Relaxed structures: I-42m Ag2BaGeS4(001) on Fd-3m C(100)

1 cell of Ag2BaGeS4(001) on 8 of C(100), with [010] along [001]; the film is strained by +4.5% and +4.5% in the plane and −4.5% along its normal. The learned potential PET-MAD placed the film on the substrate, for up to three pairs of terminations. DFT then relaxed up to 6 Å on each side of the interface, with the rest of the substrate held and the rest of the film rigid, and the same atoms of each slab alone.

The interface (12 Ag, 6 Ba, 128 C, 6 Ge, 16 H and 24 S atoms), relaxed in r2SCAN+rVV10:
192
Lattice="5.0329 5.0329 0 -5.0329 5.0329 0 0 0 51.2" pbc="T T F"
H -0.246 1.26 6.848
H -2.762 3.776 6.848
H -0.246 3.776 6.848
H 2.271 3.776 6.848
H -2.762 6.293 6.848
H -0.246 6.293 6.848
H 2.271 6.293 6.848
H -0.246 8.809 6.848
H 1.155 1.256 7.613
H -1.362 3.772 7.613
H 1.155 3.772 7.613
H 3.671 3.772 7.613
H -1.362 6.288 7.613
H 1.155 6.288 7.613
H 3.671 6.288 7.613
H 1.154 8.805 7.613
C 0.149 1.259 7.865
C -2.368 3.776 7.865
C 0.149 3.776 7.865
C 2.665 3.776 7.865
C -2.368 6.292 7.865
C 0.148 6.292 7.865
C 2.665 6.292 7.865
C 0.148 8.808 7.865
C -0.005 2.517 8.7
C 2.511 2.517 8.7
C -2.522 5.034 8.7
C -0.005 5.034 8.7
C 2.511 5.034 8.7
C 5.028 5.034 8.7
C -0.005 7.55 8.7
C 2.511 7.55 8.7
C -1.26 2.517 9.599
C 1.257 2.517 9.599
C -3.776 5.033 9.599
C -1.26 5.033 9.599
C 1.256 5.033 9.599
C 3.773 5.033 9.599
C -1.26 7.55 9.599
C 1.256 7.55 9.599
C -1.258 1.258 10.483
C 1.259 1.258 10.483
C -3.774 3.775 10.483
C -1.258 3.775 10.483
C 1.259 3.775 10.483
C 3.775 3.774 10.483
C -1.258 6.291 10.483
C 1.259 6.291 10.483
C 0 1.258 11.371
C -2.517 3.774 11.371
C 0 3.774 11.371
C 2.516 3.774 11.371
C -2.517 6.291 11.371
C 0 6.291 11.371
C 2.516 6.291 11.371
C 0 8.807 11.371
C 0 0 12.256
C -2.517 2.517 12.256
C 0 2.517 12.256
C 2.517 2.517 12.256
C -2.517 5.033 12.256
C 0 5.033 12.256
C 2.517 5.033 12.256
C 0 7.549 12.256
C -1.258 2.517 13.146
C 1.258 2.517 13.146
C -3.775 5.033 13.146
C -1.258 5.033 13.146
C 1.258 5.033 13.146
C 3.775 5.033 13.146
C -1.258 7.549 13.146
C 1.258 7.549 13.146
C -1.258 1.258 14.036
C 1.258 1.258 14.036
C -3.775 3.775 14.036
C -1.258 3.775 14.036
C 1.258 3.775 14.036
C 3.775 3.775 14.036
C -1.258 6.291 14.036
C 1.258 6.291 14.036
C 0 1.258 14.925
C -2.517 3.775 14.925
C 0 3.775 14.925
C 2.517 3.775 14.925
C -2.517 6.291 14.925
C 0 6.291 14.925
C 2.517 6.291 14.925
C 0 8.808 14.925
C 0 0 15.815
C -2.517 2.517 15.815
C 0 2.517 15.815
C 2.517 2.517 15.815
C -2.517 5.033 15.815
C 0 5.033 15.815
C 2.517 5.033 15.815
C 0 7.549 15.815
C -1.258 2.517 16.705
C 1.258 2.517 16.705
C -3.775 5.033 16.705
C -1.258 5.033 16.705
C 1.258 5.033 16.705
C 3.775 5.033 16.705
C -1.258 7.549 16.705
C 1.258 7.549 16.705
C -1.247 1.257 17.593
C 1.248 1.26 17.592
C -1.246 3.779 17.594
C 1.248 3.771 17.599
C -1.246 6.291 17.593
C 1.246 6.29 17.593
C -1.248 8.804 17.597
C 1.245 8.81 17.592
C -2.518 3.783 18.423
C 2.519 3.763 18.438
C -2.514 6.298 18.424
C 2.516 6.282 18.423
C -0.001 1.26 18.547
C -0.002 8.806 18.547
C 0 3.775 18.552
C 0.001 6.289 18.551
C 2.508 7.553 19.242
C 2.515 5.013 19.27
C -2.526 5.058 19.264
C -2.512 7.533 19.296
C 0.005 2.522 19.488
C 0.002 5.029 19.491
C 5.029 5.034 19.479
C -0.001 7.546 19.485
C -1.343 2.528 20.301
C 1.358 2.531 20.296
C -3.693 5.044 20.277
C -1.36 5.037 20.279
C 1.355 5.002 20.314
C 3.684 5.013 20.292
C -1.344 7.552 20.306
C 1.351 7.551 20.281
C -3.257 3.783 21.012
C -1.836 3.784 20.967
C 1.818 6.293 20.978
C 3.214 6.294 20.952
C 1.73 3.758 21.126
C 3.333 3.765 21.118
C -3.368 6.294 21.097
C -1.698 6.271 21.108
S 0.766 1.357 22.701
Ag -0.012 8.761 22.699
S -0.903 6.094 22.755
Ba 1.882 4.784 23.656
Ge -2.666 5.729 24.092
S -2.833 3.683 24.936
Ag -0.154 8.13 25.523
S -2.568 7.347 25.587
Ag -0.339 2.863 26.506
S 4.018 5.508 26.512
S 0.307 5.278 26.565
Ba -2.855 5.316 27.796
Ge 2.179 5.317 27.795
S 2.182 3.441 29.022
S 2.176 7.191 29.024
Ag -0.334 2.803 29.706
Ag -0.337 7.837 29.705
S -4.732 5.318 30.392
S -0.978 5.321 30.39
Ge -2.854 5.317 31.615
Ba 2.178 5.316 31.616
S -2.851 3.441 32.842
S -2.857 7.191 32.844
Ag -0.337 2.804 33.525
Ag -0.334 7.836 33.526
S 0.301 5.317 34.212
S 4.055 5.321 34.21
Ba -2.855 5.316 35.436
Ge 2.179 5.317 35.435
S 2.182 3.441 36.662
S 2.176 7.191 36.664
Ag -0.334 2.803 37.346
Ag -0.337 7.837 37.345
S -4.732 5.318 38.032
S -0.978 5.321 38.03
Ge -2.854 5.317 39.255
Ba 2.178 5.316 39.256
S 2.134 2.151 40.48
S -2.805 3.445 40.476
Ag -0.333 2.807 41.121
Ag -0.332 7.824 41.245
S 4.061 5.203 41.884
S 0.308 5.424 41.9
Ba -2.854 5.31 43.004
Ge 2.19 5.314 43.157
Ag -0.322 2.797 44.125
S 1.987 3.393 44.285
S 2.402 7.243 44.276

The strained slab of I-42m Ag2BaGeS4(001) alone (12 Ag, 6 Ba, 6 Ge and 24 S atoms), relaxed in r2SCAN+rVV10:
48
Lattice="5.0329 5.0329 0 -5.0329 5.0329 0 0 0 34.56" pbc="T T F"
S 0.57 1.01 6.521
S -0.615 6.462 6.531
Ag -0.028 8.771 6.692
Ge -2.543 6.247 7.646
Ba 2.492 6.255 7.801
S 2.371 3.088 8.914
S -2.427 4.372 8.91
Ag -0.022 3.755 9.486
Ag -0.063 8.752 9.731
S -0.674 1.158 10.325
S 0.625 6.303 10.33
Ge 2.494 6.244 11.549
Ba -2.539 6.243 11.55
S -2.541 3.085 12.778
S 2.498 4.367 12.776
Ag -0.019 3.729 13.46
Ag -0.021 8.763 13.459
S 0.617 1.211 14.146
S -0.663 6.247 14.144
Ge -2.539 6.244 15.369
Ba 2.494 6.243 15.37
S 2.491 3.085 16.598
S -2.535 4.367 16.596
Ag -0.021 3.73 17.279
Ag -0.019 8.762 17.28
S -0.663 1.214 17.964
S 0.617 6.244 17.966
Ba -2.539 6.243 19.19
Ge 2.494 6.244 19.189
S -2.541 3.085 20.418
S 2.498 4.367 20.416
Ag -0.019 3.729 21.1
Ag -0.021 8.763 21.099
S 0.617 1.211 21.786
S -0.663 6.247 21.784
Ge -2.539 6.244 23.009
Ba 2.494 6.243 23.01
S 2.449 3.077 24.235
S -2.49 4.372 24.23
Ag -0.017 3.734 24.875
Ag -0.016 8.75 24.999
S -0.657 1.097 25.638
S 0.623 6.351 25.654
Ba -2.538 6.236 26.758
Ge 2.506 6.24 26.911
Ag -0.007 3.724 27.879
S -2.316 3.136 28.03
S 2.303 4.32 28.039
